Relaxed structures: I41/amd Sn(100) on Cmc21 MoP2(010)

6 cells of Sn(100) on 7 of MoP2(010), with [010] along [10-1]; the film is strained by +1.2% and −2.3% in the plane and +0.2% along its normal. The learned potential PET-MAD placed the film on the substrate, for up to three pairs of terminations. DFT then relaxed up to 6 Å on each side of the interface, with the rest of the substrate held and the rest of the film rigid, and the same atoms of each slab alone.

The interface (Mo42P84Sn48), relaxed in r2SCAN+rVV10:
174
Lattice="3.1557 4.9901 0 -15.7784 9.9801 0 0 0 40.32" pbc="T T F"
P -4.74 3.589 6.86
P -1.584 3.589 6.86
P 1.571 3.589 6.86
P -11.051 8.579 6.86
P -7.896 8.579 6.86
P -4.74 8.579 6.86
P -11.051 13.569 6.86
Mo -6.314 4.972 8.212
Mo -3.158 4.972 8.212
Mo -0.003 4.972 8.212
Mo -12.625 9.962 8.212
Mo -9.47 9.962 8.212
Mo -6.314 9.962 8.212
Mo -12.625 14.952 8.212
P -1.581 1.905 8.262
P -7.892 6.895 8.262
P -4.737 6.895 8.262
P -1.581 6.895 8.262
P -14.204 11.885 8.262
P -11.048 11.885 8.262
P -7.892 11.885 8.262
P -4.737 4.399 9.945
P -1.581 4.399 9.945
P 1.574 4.399 9.945
P -14.204 9.389 9.945
P -11.048 9.389 9.945
P -7.893 9.389 9.945
P -4.737 9.389 9.945
Mo -3.16 2.489 10.176
Mo -0.005 2.489 10.176
Mo -9.472 7.479 10.176
Mo -6.316 7.479 10.176
Mo -3.16 7.479 10.176
Mo -12.627 12.469 10.176
Mo -9.472 12.469 10.176
P -1.584 1.008 11.382
P -7.896 5.998 11.382
P -4.74 5.998 11.382
P -1.584 5.998 11.382
P -14.207 10.988 11.382
P -11.051 10.988 11.382
P -7.896 10.988 11.382
P -3.156 3.476 12.474
P 0 3.476 12.474
P -12.623 8.466 12.474
P -9.467 8.466 12.474
P -6.311 8.466 12.474
P -3.156 8.466 12.474
P -12.623 13.456 12.474
Mo -7.889 4.99 13.672
Mo -4.733 4.99 13.672
Mo -1.578 4.99 13.672
Mo 1.578 4.99 13.672
Mo -14.2 9.98 13.672
Mo -11.045 9.98 13.672
Mo -7.889 9.98 13.672
P 0 1.903 13.942
P -9.467 6.893 13.942
P -6.311 6.893 13.942
P -3.156 6.893 13.942
P 0 6.893 13.942
P -12.623 11.883 13.942
P -9.467 11.883 13.942
P -6.311 4.398 15.491
P -3.156 4.398 15.491
P 0 4.398 15.491
P -12.623 9.388 15.491
P -9.467 9.388 15.491
P -6.311 9.388 15.491
P -12.623 14.378 15.491
Mo -1.578 2.495 15.761
Mo 1.578 2.495 15.761
Mo -11.045 7.485 15.761
Mo -7.889 7.485 15.761
Mo -4.733 7.485 15.761
Mo -1.578 7.485 15.761
Mo -11.045 12.475 15.761
P 0 0.981 16.96
P -6.311 5.971 16.96
P -3.156 5.971 16.96
P 0 5.971 16.96
P -12.623 10.961 16.96
P -9.467 10.961 16.96
P -6.311 10.961 16.96
P -11.047 8.488 18.043
P -7.891 8.493 18.039
P -4.741 3.499 18.06
P -1.584 3.491 18.064
P 1.577 3.487 18.064
P -4.745 8.489 18.05
P -11.048 13.465 18.058
Mo -6.329 4.996 19.28
Mo -3.167 4.992 19.282
Mo -0.001 4.982 19.29
Mo -12.621 9.968 19.274
Mo -9.47 9.992 19.256
Mo -6.322 9.993 19.262
Mo -12.62 14.952 19.288
P -1.588 1.896 19.513
P -7.908 6.912 19.488
P -4.763 6.903 19.5
P -1.58 6.897 19.507
P -14.195 11.873 19.513
P -11.039 11.879 19.516
P -7.883 11.894 19.491
P -4.763 4.41 21.134
P -1.593 4.381 21.122
P 1.595 4.358 21.14
P -14.182 9.324 21.12
P -11.049 9.382 21.1
P -7.911 9.444 21.089
P -4.764 9.409 21.128
Mo -9.466 7.505 21.245
Mo -3.179 2.504 21.307
Mo -0.005 2.496 21.292
Mo -6.364 7.527 21.274
Mo -3.191 7.516 21.265
Mo -12.611 12.435 21.318
Mo -9.438 12.451 21.305
P -1.634 6.055 22.448
P -14.23 10.994 22.448
P -1.598 1.055 22.468
P -7.921 6.107 22.482
P -4.803 6.106 22.465
P -10.974 10.985 22.535
P -7.771 11.053 22.55
Sn -3.25 8.268 24.023
Sn -7.072 8.663 24.096
Sn 0.079 3.168 24.172
Sn -12.413 8.046 24.227
Sn -12.54 12.989 24.224
Sn -3.378 3.25 24.287
Sn -9.935 9.666 24.681
Sn -1.585 5.542 25.034
Sn -14.06 10.427 25.016
Sn -7.976 5.568 25.086
Sn 1.766 5.6 25.07
Sn -4.837 5.866 25.096
Sn -11.867 7.798 27.185
Sn -7.467 8.752 27.323
Sn -3.784 3.073 27.423
Sn -12.623 12.21 27.372
Sn -10.253 10.288 27.678
Sn 0.478 3.569 27.765
Sn -9.28 6.386 27.835
Sn -6.452 4.51 27.924
Sn -5.035 7.114 27.92
Sn -1.379 1.271 27.979
Sn -2.175 5.536 27.961
Sn -14.214 9.676 27.991
Sn 0.203 0.347 30.681
Sn -2.427 2.011 30.681
Sn 1.412 3.076 30.678
Sn -5.056 3.674 30.681
Sn -1.217 4.74 30.678
Sn -7.686 5.338 30.681
Sn -3.847 6.403 30.678
Sn -10.316 7.001 30.681
Sn -6.477 8.066 30.678
Sn -12.946 8.664 30.681
Sn -9.107 9.73 30.678
Sn -11.736 11.393 30.678
Sn 0.324 3.759 33.449
Sn -2.306 5.423 33.449
Sn -4.936 7.086 33.449
Sn -7.566 8.749 33.449
Sn -10.195 10.412 33.449
Sn -12.825 12.076 33.449
Sn -1.386 1.35 33.464
Sn -4.016 3.013 33.464
Sn -6.645 4.677 33.464
Sn -9.275 6.34 33.464
Sn -11.905 8.003 33.464
Sn -14.534 9.667 33.464

The strained slab of I41/amd Sn(100) alone (Sn48), relaxed in r2SCAN+rVV10:
48
Lattice="3.1557 4.9901 0 -15.7784 9.9801 0 0 0 21.6" pbc="T T F"
Sn 1.574 2.932 6.534
Sn -1.061 4.588 6.533
Sn -3.692 6.245 6.539
Sn -6.321 7.909 6.543
Sn -8.948 9.58 6.545
Sn -11.574 11.25 6.543
Sn -0.043 0.461 6.558
Sn -2.68 2.119 6.559
Sn -5.312 3.777 6.555
Sn -7.942 5.441 6.553
Sn -10.566 7.11 6.553
Sn -13.191 8.78 6.555
Sn 0.339 3.708 9.25
Sn -1.447 1.345 9.272
Sn -4.082 3.004 9.269
Sn -6.712 4.665 9.267
Sn -2.294 5.365 9.253
Sn -9.34 6.331 9.267
Sn -4.925 7.027 9.256
Sn -11.966 7.999 9.268
Sn -7.553 8.695 9.258
Sn -14.593 9.664 9.27
Sn -10.18 10.363 9.258
Sn -12.808 12.029 9.256
Sn 0.163 0.32 12.275
Sn -2.467 1.984 12.275
Sn 1.372 3.049 12.272
Sn -5.096 3.647 12.275
Sn -1.257 4.713 12.272
Sn -7.726 5.311 12.275
Sn -3.887 6.376 12.272
Sn -10.356 6.974 12.275
Sn -6.517 8.039 12.272
Sn -12.986 8.637 12.275
Sn -9.147 9.703 12.272
Sn -11.776 11.366 12.272
Sn 0.283 3.732 15.043
Sn -2.346 5.396 15.043
Sn -4.976 7.059 15.043
Sn -7.606 8.722 15.043
Sn -10.236 10.386 15.043
Sn -12.865 12.049 15.043
Sn -1.426 1.323 15.057
Sn -4.056 2.986 15.057
Sn -6.685 4.65 15.057
Sn -9.315 6.313 15.057
Sn -11.945 7.976 15.057
Sn -14.575 9.64 15.057
